Relaxed point defects in MgAsCs (P4/nmm)

Each is one defect in a periodic cell, named by the atoms that it adds and removes. Nearby atoms may have rearranged, and its site needn't be the most stable one. Unless it was free, the lattice is the bulk crystal's, which may come from another functional.

One As vacancy (As15Cs16Mg16, charge +3), relaxed in r2SCAN:
47
Lattice="0 9.2718 -8.6691 9.2718 0 -8.6691 -9.2718 0 -8.6691" pbc="T T T"
Cs -1.232 8.043 -22.934
Cs 1.164 5.902 -20.497
As -1.167 8.107 -18.763
As 3.48 8.108 -18.759
As -1.137 3.454 -18.721
As -5.82 8.136 -18.721
Mg 1.159 3.815 -17.569
Mg -3.526 3.504 -17.293
Mg -5.77 5.748 -17.293
Mg -1.189 5.841 -17.293
Mg 3.504 5.841 -17.294
Mg -3.432 8.085 -17.292
Mg 1.157 8.123 -17.328
Mg 5.747 8.083 -17.294
As -3.479 5.794 -15.854
As 1.155 5.779 -15.877
As 5.793 5.795 -15.86
Cs -1.222 3.538 -14.271
Cs 3.544 3.548 -14.263
Cs -5.737 8.051 -14.271
Cs -5.827 3.449 -14.213
Cs -1.133 8.142 -14.212
Cs 3.452 8.137 -14.212
Cs -3.371 1.164 -11.826
Cs 5.685 1.152 -11.826
Cs 1.151 5.685 -11.826
Cs 1.158 1.159 -11.679
Cs -3.478 5.794 -11.728
Cs 5.793 5.794 -11.711
As -1.166 3.482 -10.09
As 3.48 3.483 -10.094
As -5.817 3.457 -10.046
As -1.141 8.132 -10.047
Mg -5.458 1.161 -8.9
Mg 7.771 1.157 -8.9
Mg 1.155 7.773 -8.9
Mg -1.152 1.159 -8.66
Mg 3.465 1.159 -8.66
Mg 1.157 3.468 -8.659
Mg -3.433 3.506 -8.624
Mg -1.19 5.749 -8.625
As -3.494 1.158 -7.206
As 1.157 1.159 -7.238
As 5.807 1.161 -7.206
As 1.159 5.81 -7.205
Cs -1.139 3.455 -5.545
Cs 1.158 1.158 -3.124

One As vacancy (As15Cs16Mg16, charge -1), relaxed in r2SCAN:
47
Lattice="0 9.2718 -8.6691 9.2718 0 -8.6691 -9.2718 0 -8.6691" pbc="T T T"
Cs -1.05 8.228 -23.023
Cs 1.185 5.784 -20.427
As -1.223 3.541 -18.948
As -5.735 8.051 -18.944
As -1.134 8.141 -18.834
As 3.48 8.108 -18.729
Mg -1.177 5.802 -17.444
Mg -3.472 8.099 -17.44
Mg -1.112 1.327 -17.253
Mg 0.992 3.426 -17.257
Mg 3.427 5.781 -17.289
Mg 1.146 8.128 -17.323
Mg -7.95 8.163 -17.251
Mg 5.805 8.161 -17.289
As -3.478 5.794 -16.014
As 1.099 5.817 -15.906
As 5.793 5.794 -15.903
Cs 3.362 3.363 -14.353
Cs -5.754 3.523 -14.273
Cs -1.204 8.066 -14.273
Cs 3.462 8.128 -14.274
Cs -1.319 3.64 -14.228
Cs -5.638 7.948 -14.225
Cs 5.792 5.796 -11.911
Cs 5.805 1.13 -11.758
Cs -3.491 1.185 -11.754
Cs 1.156 1.16 -11.779
Cs 1.13 5.805 -11.754
Cs -3.476 5.793 -11.539
As 3.447 3.448 -10.165
As -1.165 3.48 -10.061
As -5.867 3.405 -9.948
As -1.09 8.184 -9.948
Mg 5.785 3.491 -8.773
Mg 3.49 5.787 -8.773
Mg -1.144 1.148 -8.65
Mg 3.459 1.17 -8.652
Mg 1.167 3.461 -8.652
Mg -5.848 0.992 -8.576
Mg -3.49 3.427 -8.618
Mg -1.114 5.807 -8.619
As -3.453 1.101 -7.232
As 1.157 1.159 -7.216
As 5.768 1.217 -7.234
As 1.214 5.772 -7.234
Cs -1.15 3.465 -5.604
Cs 1.158 1.157 -3.059

One interstitial As atom (As17Cs16Mg16, charge +1), loosely relaxed in r2SCAN:
49
Lattice="0 9.2718 -8.6691 9.2718 0 -8.6691 -9.2718 0 -8.6691" pbc="T T T"
Cs -1.199 7.942 -23.048
Cs 1.18 5.837 -20.439
As -1.103 3.496 -18.777
As -5.79 8.099 -18.826
As -1.177 8.101 -18.783
As 3.53 8.237 -18.74
Mg 1.183 3.469 -17.364
Mg -1.145 5.806 -17.418
Mg -8.092 8.127 -17.367
Mg -3.479 8.13 -17.381
Mg 1.143 8.18 -17.39
Mg 5.871 8.167 -17.371
Mg -1.104 1.159 -17.341
Mg 3.477 5.658 -17.256
Mg -5.799 5.948 -17.262
As -3.506 5.769 -16.003
As 1.185 5.832 -15.976
As 5.773 5.815 -15.975
As 1.176 1.16 -15.94
Cs -1.206 3.652 -14.394
Cs -1.128 8.03 -14.358
Cs 3.485 3.345 -14.164
Cs -5.789 3.528 -14.247
Cs 3.478 8.068 -14.243
Cs -5.783 8.231 -14.171
Cs 0.19 1.174 -12.227
Cs 6.466 1.169 -12.04
Cs -3.58 1.164 -11.79
Cs -3.463 5.825 -11.76
Cs 1.179 5.755 -11.767
Cs 5.808 5.765 -11.767
As 3.276 1.125 -11.33
As 3.531 3.31 -10.106
As -5.788 3.497 -10.148
As -1.183 3.494 -10.111
As -1.105 8.096 -10.112
Mg -5.79 1.161 -8.679
Mg -1.173 1.161 -8.684
Mg 1.146 3.404 -8.73
Mg 5.865 3.412 -8.718
Mg -3.481 3.464 -8.697
Mg -1.145 5.786 -8.742
Mg 3.495 1.153 -8.462
As -3.468 1.156 -7.28
As 1.191 5.76 -7.311
As 1.145 1.16 -7.2
As 5.849 1.159 -7.192
Cs -1.108 3.563 -5.685
Cs 1.203 1.16 -3.117

One interstitial As atom (As17Cs16Mg16, charge +3), loosely relaxed in r2SCAN:
49
Lattice="0 9.2718 -8.6691 9.2718 0 -8.6691 -9.2718 0 -8.6691" pbc="T T T"
Cs -1.093 8.136 -22.979
Cs 1.167 5.837 -20.38
As -5.805 7.814 -19.055
As -1.18 3.493 -18.772
As -1.171 8.145 -18.723
As 3.465 8.075 -18.705
Mg -3.528 7.951 -17.462
Mg 0.99 3.581 -17.341
Mg -1.188 5.813 -17.278
Mg 1.155 8.124 -17.289
Mg 5.772 8.123 -17.273
Mg 3.46 5.856 -17.188
As 3.466 2.595 -16.138
As 1.386 1.141 -16.023
As -3.509 5.795 -15.893
As 1.122 5.795 -15.856
As 5.794 5.77 -15.866
Cs -5.809 3.47 -14.251
Cs -1.262 8.142 -14.301
Cs -1.17 3.482 -14.239
Cs -5.792 8.056 -14.226
Cs 3.462 8.208 -14.218
Cs 3.434 4.319 -13.475
Cs -3.34 1.138 -11.861
Cs 1.249 1.15 -11.78
Cs 5.699 1.156 -11.753
Cs 6.1 5.838 -11.754
Cs -3.503 5.832 -11.696
Cs 0.81 5.87 -11.731
As -1.152 3.491 -10.116
As 3.467 3.414 -10.039
As -1.172 8.154 -10.003
As -5.809 3.335 -9.911
Mg -5.795 0.709 -9.21
Mg -1.055 1.197 -8.788
Mg 8.005 1.205 -8.753
Mg 1.193 7.961 -8.769
Mg 1.168 3.478 -8.654
Mg -3.325 3.563 -8.681
Mg 3.465 5.685 -8.685
Mg 3.467 1.143 -8.63
Mg 5.765 3.477 -8.643
Mg -1.156 5.808 -8.597
As -3.711 1.138 -7.375
As 1.104 1.171 -7.209
As 5.83 1.167 -7.187
As 1.165 5.798 -7.225
Cs -1.176 3.466 -5.577
Cs 0.994 1.133 -3.191

One interstitial As atom (As17Cs16Mg16, charge -1), loosely relaxed in r2SCAN:
49
Lattice="0 9.2718 -8.6691 9.2718 0 -8.6691 -9.2718 0 -8.6691" pbc="T T T"
Cs -1.071 8.202 -22.992
Cs 1.161 5.816 -20.487
As -1.182 3.501 -18.945
As -5.771 8.088 -18.94
As -1.14 8.131 -18.907
As 3.502 8.088 -18.772
Mg -1.17 5.825 -17.474
Mg -3.446 8.1 -17.471
Mg 1.154 8.152 -17.413
Mg -1.302 1.295 -17.298
Mg 1.021 3.618 -17.297
Mg 3.43 5.801 -17.282
Mg -7.97 7.968 -17.289
Mg 5.788 8.159 -17.28
As -3.474 5.793 -16.126
As 5.796 5.793 -15.912
As 1.092 5.939 -15.948
As 2 0.321 -15.377
As 0.327 1.989 -15.387
Cs -5.826 3.439 -14.305
Cs 3.387 3.39 -14.324
Cs -1.125 8.148 -14.307
Cs 3.453 8.136 -14.304
Cs -1.619 3.956 -13.964
Cs -5.324 7.628 -13.961
Cs 1.159 1.161 -11.911
Cs 5.795 5.794 -11.903
Cs -3.451 1.16 -11.82
Cs 5.77 1.152 -11.821
Cs 1.163 5.773 -11.815
Cs -3.474 5.793 -11.421
As 3.46 3.456 -10.236
As -1.18 3.499 -10.101
As -5.865 3.402 -9.953
As -1.084 8.182 -9.951
Mg 5.768 3.487 -8.803
Mg 3.491 5.761 -8.802
Mg -1.117 1.151 -8.743
Mg 3.438 1.163 -8.743
Mg 1.168 3.434 -8.742
Mg -5.65 1.018 -8.623
Mg -3.467 3.427 -8.611
Mg -1.109 5.785 -8.611
As -3.33 1.09 -7.278
As 1.161 1.157 -7.296
As 5.651 1.225 -7.278
As 1.228 5.646 -7.276
Cs -1.134 3.451 -5.635
Cs 1.16 1.156 -3.065

One interstitial As atom (As17Cs16Mg16, charge +2, atomic moments summing to 0.5 μB), loosely relaxed in r2SCAN:
49
Lattice="0 9.2718 -8.6691 9.2718 0 -8.6691 -9.2718 0 -8.6691" pbc="T T T"
Cs -1.176 7.931 -23.037
Cs 1.172 5.815 -20.431
As -1.128 3.483 -18.787
As -5.793 8.105 -18.831
As -1.176 8.111 -18.796
As 3.504 8.308 -18.753
Mg 1.174 3.454 -17.385
Mg -1.153 5.804 -17.445
Mg -3.479 8.139 -17.392
Mg 1.089 8.195 -17.356
Mg -1.102 1.156 -17.341
Mg -3.385 3.4 -17.345
Mg -5.795 5.988 -17.254
Mg 5.892 8.179 -17.333
Mg 3.484 5.606 -17.249
As -3.503 5.759 -16.024
As 1.19 5.843 -16.019
As 5.77 5.824 -15.999
As 1.172 1.16 -15.94
Cs -1.172 3.652 -14.389
Cs -1.146 8.006 -14.369
Cs 3.48 3.37 -14.199
Cs -5.789 3.553 -14.222
Cs 3.474 8.042 -14.221
Cs -5.792 8.215 -14.201
Cs 0.267 1.165 -12.213
Cs 6.512 1.162 -12.086
Cs -3.569 1.163 -11.807
Cs -3.463 5.81 -11.762
Cs 1.165 5.772 -11.766
Cs 5.802 5.775 -11.765
As 3.352 1.145 -11.276
As -5.79 3.486 -10.157
As 3.51 3.264 -10.097
As -1.178 3.484 -10.125
As -1.128 8.105 -10.12
Mg -1.152 5.786 -8.766
Mg -5.791 1.159 -8.684
Mg -1.194 1.162 -8.687
Mg 1.09 3.399 -8.687
Mg -3.478 3.452 -8.711
Mg 1.172 8.136 -8.713
Mg 3.5 1.157 -8.372
As -3.473 1.156 -7.274
As 1.194 5.752 -7.339
As 1.133 1.16 -7.182
As 5.855 1.157 -7.166
Cs -1.129 3.591 -5.682
Cs 1.218 1.157 -3.133

One interstitial Cs atom (As16Cs17Mg16, charge +1), relaxed in r2SCAN:
49
Lattice="0 9.2718 -8.6691 9.2718 0 -8.6691 -9.2718 0 -8.6691" pbc="T T T"
Cs -1.195 8.049 -22.969
Cs 1.099 5.757 -20.383
As 3.478 8.143 -18.913
As -1.066 3.479 -18.702
As -5.794 8.118 -18.73
As -1.251 8.108 -18.701
Mg 3.478 5.871 -17.455
Mg 1.145 8.164 -17.407
Mg 5.811 8.163 -17.405
Mg 1.211 3.491 -17.276
Mg -1.159 5.793 -17.344
Mg -8.06 8.097 -17.274
Mg -3.528 8.096 -17.276
Mg -1.081 1.158 -17.226
As -3.473 5.7 -15.984
As 1.155 5.886 -15.984
As 5.799 5.886 -15.98
As 1.192 1.158 -15.767
Cs -5.795 3.378 -14.294
Cs -1.193 3.538 -14.298
Cs 3.476 4.208 -14.294
Cs -5.795 7.381 -14.296
Cs -1.125 8.049 -14.299
Cs 3.477 8.211 -14.294
Cs 3.478 1.158 -13
Cs -3.575 1.156 -11.717
Cs 0.423 1.157 -11.72
Cs 6.534 1.156 -11.722
Cs -3.415 5.757 -11.715
Cs 1.1 5.827 -11.715
Cs 5.858 5.831 -11.714
As 3.477 3.444 -10.244
As -5.795 3.468 -10.061
As -1.252 3.48 -10.029
As -1.065 8.106 -10.029
Mg 3.478 1.157 -8.803
Mg 3.477 5.716 -8.786
Mg 1.144 3.423 -8.736
Mg 5.81 3.422 -8.739
Mg -1.159 5.793 -8.67
Mg -1.236 1.157 -8.556
Mg -3.529 3.49 -8.604
Mg -5.794 1.157 -8.539
As 1.166 1.157 -7.281
As 5.789 1.157 -7.281
As 1.156 5.701 -7.312
As -3.509 1.158 -7.098
Cs -1.121 3.539 -5.63
Cs 1.26 1.157 -3.049

One interstitial Mg atom (As16Cs16Mg17, charge +2), relaxed in r2SCAN:
49
Lattice="0 9.2718 -8.6691 9.2718 0 -8.6691 -9.2718 0 -8.6691" pbc="T T T"
Cs -1.125 8.142 -22.983
Cs 1.132 5.865 -20.492
As -1.27 3.484 -18.869
As -5.786 7.98 -18.886
As 3.475 8.156 -18.801
As -1.151 8.121 -18.652
Mg 0.958 3.495 -17.606
Mg 3.496 5.905 -17.477
Mg -3.5 3.473 -17.303
Mg -1.18 5.766 -17.318
Mg -3.507 8.085 -17.328
Mg 1.193 8.111 -17.306
Mg 5.776 8.111 -17.307
Mg 3.343 3.266 -16.259
As 1.317 1.304 -16.009
As 1.293 5.614 -15.941
As 5.694 5.684 -15.926
As -3.469 5.803 -15.872
Cs -1.097 3.457 -14.256
Cs -1.176 8.109 -14.32
Cs -5.81 8.174 -14.259
Cs -5.795 3.475 -14.22
Cs 3.479 8.066 -14.242
Cs 3.574 3.618 -13.333
Cs -3.396 1.127 -11.83
Cs -3.437 5.838 -11.825
Cs 5.845 1.045 -11.707
Cs 1.112 1.098 -11.702
Cs 1.03 5.856 -11.714
Cs 5.949 5.931 -11.728
As -5.803 3.461 -10.214
As -1.1 3.473 -10.144
As 3.467 3.458 -9.994
As -1.157 8.115 -10.019
Mg -5.783 0.934 -8.974
Mg -3.346 3.502 -8.831
Mg 8.09 1.186 -8.684
Mg 1.189 8.082 -8.687
Mg -1.154 1.193 -8.647
Mg 3.477 1.155 -8.617
Mg 1.163 3.474 -8.62
Mg -1.154 5.775 -8.641
Mg 3.476 5.763 -8.637
As -3.67 1.301 -7.291
As 1.14 1.141 -7.191
As 5.821 1.145 -7.203
As 1.149 5.817 -7.205
Cs -1.211 3.474 -5.576
Cs 1.092 1.1 -3.196

One interstitial Mg atom (As16Cs16Mg17, charge +1, atomic moments summing to 0.3 μB), relaxed in r2SCAN:
49
Lattice="0 9.2718 -8.6691 9.2718 0 -8.6691 -9.2718 0 -8.6691" pbc="T T T"
Cs -1.13 8.157 -22.985
Cs 1.045 5.808 -20.394
As -5.792 8.094 -18.921
As -1.131 3.509 -18.752
As 3.473 8.148 -18.807
As -1.185 8.161 -18.744
Mg 1.222 3.559 -17.382
Mg 3.476 5.87 -17.403
Mg -3.538 8.102 -17.38
Mg 1.167 8.164 -17.36
Mg 5.786 8.165 -17.374
Mg -1.154 5.831 -17.318
As 1.237 1.185 -16.031
As 5.796 5.858 -15.956
As -3.476 5.809 -15.944
As 1.161 5.855 -15.94
Mg 3.459 1.273 -14.824
Cs -5.799 3.454 -14.288
Cs -1.123 3.496 -14.316
Cs -1.191 8.162 -14.311
Cs 3.479 8.238 -14.285
Cs -5.801 7.477 -14
Cs 3.492 4.305 -13.922
Cs -3.397 1.197 -11.843
Cs 1.164 1.192 -11.766
Cs 5.778 1.208 -11.778
Cs -3.367 5.803 -11.732
Cs 1.012 5.852 -11.72
Cs 5.948 5.87 -11.711
As -5.8 3.556 -10.241
As -1.195 3.501 -10.08
As 3.475 3.516 -10.132
As -1.138 8.162 -10.093
Mg -5.796 1.182 -9.048
Mg -1.129 1.197 -8.722
Mg 3.476 1.199 -8.72
Mg 8.075 1.197 -8.735
Mg 1.162 3.503 -8.697
Mg 5.788 3.502 -8.695
Mg -3.545 3.556 -8.714
Mg -1.166 5.833 -8.665
Mg 3.475 5.791 -8.738
Mg 1.214 8.1 -8.728
As -3.575 1.195 -7.342
As 1.141 1.201 -7.259
As 5.811 1.196 -7.263
As 1.153 5.814 -7.286
Cs -1.196 3.511 -5.645
Cs 1.08 1.199 -3.178

As in place of one Cs atom (As17Cs15Mg16, charge +2), loosely relaxed in r2SCAN:
48
Lattice="0 9.2718 -8.6691 9.2718 0 -8.6691 -9.2718 0 -8.6691" pbc="T T T"
Cs -0.992 8.225 -22.86
Cs 1.167 5.752 -20.511
As -5.746 8.125 -18.85
As -1.145 3.508 -18.835
As -0.952 8.159 -18.805
As 3.274 8.155 -18.8
Mg 1.157 3.418 -17.388
Mg -3.43 3.518 -17.387
Mg -1.118 5.67 -17.268
Mg -3.581 8.163 -17.271
Mg 3.436 5.667 -17.25
Mg 5.904 8.155 -17.25
Mg 1.164 7.766 -17.073
As 1.154 1.127 -16.042
As -3.435 5.849 -15.973
As 5.745 5.846 -15.926
As 1.156 5.631 -15.754
Cs -5.803 3.51 -14.38
Cs -1.235 8.115 -14.228
Cs 3.543 8.121 -14.224
Cs -5.953 8.213 -14.222
Cs -1.042 3.288 -14.126
Cs 3.325 3.26 -14.089
Cs -3.47 1.197 -11.817
Cs 5.781 1.188 -11.813
Cs -3.539 5.812 -11.812
Cs 1.15 5.783 -11.818
Cs 5.838 5.812 -11.802
As 1.146 0.421 -10.224
As -5.817 3.506 -10.162
As -1.237 3.521 -10.155
As -1.212 8.126 -10.172
As 3.531 3.503 -10.15
Mg 1.148 3.563 -8.919
Mg 3.654 1.253 -8.753
Mg -5.812 1.177 -8.737
Mg 8.121 1.175 -8.736
Mg -1.344 1.271 -8.749
Mg -3.535 3.523 -8.702
Mg -1.184 5.823 -8.721
Mg 3.489 5.818 -8.736
Mg 1.154 8.1 -8.747
As 1.153 1.078 -7.683
As -3.507 1.187 -7.252
As 5.818 1.185 -7.252
As 1.154 5.778 -7.337
Cs -1.16 3.521 -5.69
Cs 1.155 1.164 -3.1

As in place of one Cs atom (As17Cs15Mg16, charge -2), loosely relaxed in r2SCAN:
48
Lattice="0 9.2718 -8.6691 9.2718 0 -8.6691 -9.2718 0 -8.6691" pbc="T T T"
Cs -1.098 8.163 -22.947
Cs 1.105 5.906 -20.415
As -1.156 3.447 -18.814
As -5.813 8.103 -18.813
As -1.393 7.866 -18.689
As 3.67 8.058 -18.734
Mg 1.224 8.265 -17.605
Mg 1.205 3.493 -17.401
Mg -3.463 3.483 -17.329
Mg -1.113 5.667 -17.273
Mg -5.776 5.798 -17.328
Mg 3.536 5.8 -17.332
Mg -3.592 8.147 -17.273
Mg 5.86 8.102 -17.278
As 1.195 1.185 -16.034
As -3.451 5.808 -15.882
As 1.2 5.793 -15.949
As 5.807 5.795 -15.795
Cs -1.117 8.146 -14.378
Cs -5.781 3.479 -14.263
Cs 3.456 8.146 -14.296
Cs 3.391 3.383 -14.189
Cs -0.936 3.207 -14.032
Cs -6.06 8.33 -14.026
Cs 5.782 1.141 -11.762
Cs 5.751 5.737 -11.825
Cs -3.423 5.833 -11.829
Cs 1.156 5.769 -11.761
Cs -3.358 1.093 -11.745
As 0.172 0.155 -11.165
As -5.752 3.506 -10.169
As 3.514 3.504 -10.113
As -1.198 3.659 -10.066
As -1.13 8.129 -10.109
Mg -0.986 1.211 -8.941
Mg 3.47 1.157 -8.771
Mg 1.171 3.46 -8.769
Mg -5.767 1.192 -8.731
Mg 8.128 1.17 -8.699
Mg -3.457 3.522 -8.661
Mg 1.183 8.116 -8.697
Mg -1.157 5.848 -8.608
As -3.468 1.187 -7.279
As 1.182 1.168 -7.257
As 5.819 1.187 -7.237
As 1.2 5.806 -7.235
Cs -1.114 3.44 -5.628
Cs 1.177 1.162 -3.089

As in place of one Cs atom (As17Cs15Mg16, charge -4), loosely relaxed in r2SCAN:
48
Lattice="0 9.2718 -8.6691 9.2718 0 -8.6691 -9.2718 0 -8.6691" pbc="T T T"
Cs -0.887 8.378 -22.614
Cs 1.169 5.799 -20.417
As -1.156 3.471 -18.777
As -5.794 8.111 -18.778
As -1.369 7.896 -18.694
As 3.694 7.895 -18.714
Mg 1.156 8.365 -17.936
Mg 1.166 3.486 -17.333
Mg -3.425 3.484 -17.207
Mg -1.184 5.735 -17.212
Mg 3.513 5.739 -17.216
Mg -5.768 5.844 -17.215
Mg -3.527 8.095 -17.208
Mg 5.847 8.09 -17.208
As 1.165 1.155 -16.072
As 1.165 5.722 -15.867
As -3.477 5.791 -15.689
As 5.795 5.792 -15.669
Cs -5.907 3.346 -14.465
Cs -1.044 8.236 -14.463
Cs 3.375 8.228 -14.432
Cs -0.882 3.2 -13.956
Cs -6.068 8.385 -13.961
Cs 3.209 3.203 -13.948
Cs -3.476 5.793 -11.864
Cs 5.796 5.791 -11.801
Cs 5.794 1.147 -11.74
Cs -3.463 1.162 -11.743
Cs 1.151 5.782 -11.747
As 1.157 1.156 -11.386
As -5.791 3.477 -10.125
As -1.161 8.109 -10.125
As -1.377 3.698 -10.049
As 3.686 3.683 -10.027
Mg 3.12 1.158 -9.366
Mg -0.823 1.16 -9.346
Mg 1.153 3.23 -9.255
Mg 8.107 1.15 -8.658
Mg -5.782 1.162 -8.663
Mg 1.155 8.096 -8.665
Mg -3.525 3.499 -8.542
Mg -1.196 5.848 -8.547
As 1.155 1.159 -7.429
As -3.567 1.162 -7.179
As 5.896 1.151 -7.17
As 1.155 5.854 -7.201
Cs -1.057 3.364 -5.756
Cs 1.161 1.155 -2.994

As in place of one Cs atom (As17Cs15Mg16, charge +1, atomic moments summing to 0.4 μB), loosely relaxed in r2SCAN:
48
Lattice="0 9.2718 -8.6691 9.2718 0 -8.6691 -9.2718 0 -8.6691" pbc="T T T"
Cs -0.986 8.238 -22.864
Cs 1.161 5.62 -20.542
As 1.149 9.136 -19.682
As -1.16 3.508 -18.829
As -5.762 8.123 -18.842
As -0.945 8.126 -18.805
As 3.256 8.133 -18.825
Mg 1.157 3.455 -17.398
Mg -1.087 5.722 -17.314
Mg 3.404 5.724 -17.304
Mg -3.631 8.161 -17.243
Mg 5.946 8.152 -17.236
Mg 1.158 8.094 -17.033
As 1.152 1.159 -16.047
As -3.417 5.854 -15.985
As 5.728 5.852 -15.959
As 1.157 5.754 -15.827
Cs -5.765 3.519 -14.331
Cs -1.054 3.322 -14.185
Cs 3.344 3.31 -14.161
Cs -1.227 8.144 -14.193
Cs 3.535 8.15 -14.186
Cs -5.971 8.24 -14.205
Cs -3.416 1.193 -11.761
Cs 5.733 1.195 -11.761
Cs 1.151 5.747 -11.792
Cs -3.49 5.793 -11.793
Cs 5.794 5.798 -11.794
As -5.799 3.505 -10.159
As -1.199 8.12 -10.17
As -1.187 3.51 -10.125
As 3.49 3.509 -10.121
Mg 1.153 3.486 -8.774
Mg -5.806 1.185 -8.745
Mg 3.392 1.247 -8.705
Mg 8.114 1.181 -8.749
Mg -1.084 1.25 -8.693
Mg -3.49 3.504 -8.714
Mg 5.8 3.504 -8.727
Mg -1.161 5.806 -8.705
Mg 3.468 5.808 -8.713
Mg 1.153 8.113 -8.739
As -3.465 1.175 -7.29
As 5.769 1.172 -7.305
As 1.155 5.815 -7.292
As 1.156 1.19 -7.159
Cs -1.191 3.524 -5.641
Cs 1.156 1.17 -3.129

As in place of one Cs atom (As17Cs15Mg16, charge -1, atomic moments summing to 0.5 μB), loosely relaxed in r2SCAN:
48
Lattice="0 9.2718 -8.6691 9.2718 0 -8.6691 -9.2718 0 -8.6691" pbc="T T T"
Cs -1.068 8.193 -22.935
Cs 1.148 5.868 -20.437
As -1.155 3.477 -18.822
As -5.779 8.105 -18.822
As 3.573 8.072 -18.762
As -1.293 7.962 -18.728
Mg 1.195 3.483 -17.41
Mg 1.222 8.214 -17.418
Mg -1.113 5.681 -17.273
Mg 3.516 5.789 -17.343
Mg -3.575 8.149 -17.27
Mg 5.842 8.108 -17.306
As 1.184 1.173 -16.05
As -3.438 5.821 -15.916
As 1.188 5.794 -15.939
As 5.804 5.792 -15.851
Cs -5.778 3.485 -14.295
Cs -1.134 8.129 -14.299
Cs 3.495 8.134 -14.28
Cs 3.375 3.363 -14.196
Cs -0.965 3.25 -14.115
Cs -6.016 8.299 -14.112
Cs -3.388 1.137 -11.766
Cs 5.765 1.149 -11.759
Cs 5.753 5.74 -11.828
Cs -3.447 5.813 -11.81
Cs 1.163 5.752 -11.759
As 0.31 0.281 -11.045
As -5.76 3.5 -10.172
As 3.507 3.495 -10.115
As -1.187 3.564 -10.095
As -1.149 8.112 -10.139
Mg -1.039 1.209 -8.76
Mg 3.449 1.162 -8.763
Mg 1.174 3.44 -8.763
Mg -5.775 1.183 -8.74
Mg 8.12 1.164 -8.718
Mg -3.469 3.503 -8.674
Mg 5.805 3.478 -8.679
Mg 3.49 5.794 -8.679
Mg 1.177 8.109 -8.719
Mg -1.152 5.829 -8.639
As -3.465 1.178 -7.271
As 5.814 1.174 -7.256
As 1.186 5.804 -7.256
As 1.181 1.169 -7.189
Cs -1.128 3.483 -5.612
Cs 1.174 1.161 -3.095

As in place of one Cs atom (As17Cs15Mg16, charge -3, atomic moments summing to 0.4 μB), loosely relaxed in r2SCAN:
48
Lattice="0 9.2718 -8.6691 9.2718 0 -8.6691 -9.2718 0 -8.6691" pbc="T T T"
Cs -0.925 8.331 -22.727
Cs 1.165 5.832 -20.433
As -1.183 3.47 -18.8
As -5.762 8.107 -18.806
As -1.235 7.922 -18.68
As 3.557 7.934 -18.7
Mg 1.169 3.472 -17.396
Mg 1.162 7.974 -17.38
Mg -3.481 3.422 -17.224
Mg -1.213 5.703 -17.239
Mg 3.536 5.713 -17.243
Mg -5.737 5.869 -17.245
Mg -3.471 8.149 -17.227
Mg 5.786 8.161 -17.223
As 1.172 1.157 -16.117
As 1.166 5.727 -15.854
As -3.478 5.789 -15.746
As 5.793 5.797 -15.742
Cs -5.797 3.327 -14.383
Cs -1.153 8.247 -14.381
Cs 3.479 8.25 -14.369
Cs -0.932 3.26 -14.073
Cs -6.026 8.346 -14.058
Cs 3.236 3.233 -14.044
Cs 1.158 5.748 -11.767
Cs -3.474 5.796 -11.807
Cs 5.799 5.791 -11.8
Cs -3.333 1.16 -11.703
As 1.089 1.159 -11.684
Cs 5.691 1.151 -11.687
As -5.759 3.476 -10.139
As -1.184 8.115 -10.135
As 3.558 3.645 -10.022
As -1.235 3.669 -10.021
Mg 2.737 1.156 -9.592
Mg -0.49 1.157 -9.513
Mg -5.775 1.158 -8.681
Mg 8.112 1.153 -8.668
Mg 1.157 3.609 -8.713
Mg 1.164 8.112 -8.726
Mg -3.467 3.437 -8.557
Mg -1.215 5.884 -8.568
As 1.158 1.157 -7.392
As 1.163 5.854 -7.189
As -3.628 1.16 -7.13
As 5.97 1.152 -7.117
Cs -1.156 3.348 -5.697
Cs 1.167 1.156 -3.031

Cs in place of one As atom (As15Cs17Mg16, charge +2), loosely relaxed in r2SCAN:
48
Lattice="0 9.2718 -8.6691 9.2718 0 -8.6691 -9.2718 0 -8.6691" pbc="T T T"
Cs -1.415 7.858 -22.861
Cs 1.157 5.89 -20.456
As -1.195 3.511 -18.903
As -5.762 8.078 -18.899
As -1.163 8.109 -18.692
As 3.475 8.111 -18.67
Mg 1.156 3.53 -17.638
Mg -3.458 3.478 -17.354
Mg -5.794 5.814 -17.353
Mg -1.163 5.772 -17.35
Mg 3.471 5.778 -17.337
Mg -3.499 8.109 -17.348
Mg 5.811 8.12 -17.339
Mg 1.153 8.059 -17.244
As 1.155 5.619 -15.89
As -3.478 5.792 -15.94
As 5.797 5.799 -15.944
Cs 1.2 1.187 -14.697
Cs -5.789 3.483 -14.24
Cs -1.446 3.759 -14.153
Cs 3.759 3.761 -14.169
Cs -1.167 8.103 -14.24
Cs 3.478 8.115 -14.241
Cs -5.512 7.821 -14.15
Cs -3.381 1.156 -11.788
Cs 5.702 1.155 -11.786
Cs 1.157 5.701 -11.787
Cs 5.803 5.805 -11.674
Cs -3.476 5.792 -11.608
Cs 1.152 1.153 -11.22
As -5.762 3.511 -10.226
As -1.196 8.077 -10.228
As -1.16 3.476 -10.001
As 3.477 3.479 -10.03
Mg -5.739 1.159 -8.972
Mg 8.067 1.157 -8.957
Mg 1.154 8.066 -8.96
Mg -3.494 3.472 -8.667
Mg -1.153 5.812 -8.671
Mg -1.214 1.153 -8.574
Mg 3.526 1.164 -8.578
Mg 1.164 3.528 -8.578
As -3.654 1.156 -7.221
As 1.157 1.158 -7.199
As 5.961 1.163 -7.225
As 1.163 5.964 -7.225
Cs -1.159 3.481 -5.572
Cs 1.156 1.157 -3.184
